Relaxed structures from a DFT study of a free-standing (101) film of 3 cation layers cut from tetragonal (P42/nmc) Hf0.5Zr0.5O2; indexed on a 3.6 × 3.6 × 5.2 Å cell, Hf and Zr in alternate planes, in-plane lattice relaxed, with areas as cut, bare

They can include metastable forms, forms that only their symmetry keeps from distorting, and reference structures, such as a clean host or a free molecule. Many lattices were held, and may come from another functional. Learned potentials proposed many of the starting structures, and made any amorphous part.

A film (6 Hf, 24 O and 6 Zr atoms), relaxed in r2SCAN+rVV10 with the lattice free:
36
Lattice="6.8905 0.0031 0 3.448 5.9741 0 0 0 21.8" pbc="T T F"
O 3.432 0.356 6.99
O 6.877 0.358 6.99
O 5.157 3.441 7.03
O 8.602 3.442 7.03
Zr 1.714 1.395 7.858
Zr 5.159 1.397 7.858
Hf 3.436 4.387 7.883
Hf 6.881 4.389 7.883
O 3.435 2.365 8.63
O 6.88 2.367 8.63
O 5.158 5.414 8.696
O 8.603 5.415 8.696
O 1.714 1.452 10.134
O 5.159 1.453 10.134
O 3.437 4.336 10.074
O 6.883 4.338 10.074
Hf 3.436 2.397 10.915
Hf 6.881 2.399 10.915
Zr 5.161 5.382 10.892
Zr 8.606 5.384 10.892
O 3.435 0.377 11.674
O 6.88 0.379 11.675
O 5.159 3.425 11.73
O 8.604 3.427 11.73
O 3.439 2.359 13.112
O 6.884 2.36 13.112
O 5.162 5.426 13.166
O 8.607 5.428 13.166
Hf 3.436 0.411 13.921
Hf 6.881 0.412 13.921
Zr 5.162 3.39 13.943
Zr 8.607 3.391 13.943
O 1.716 1.416 14.81
O 5.161 1.418 14.81
O 3.44 4.379 14.778
O 6.885 4.38 14.779
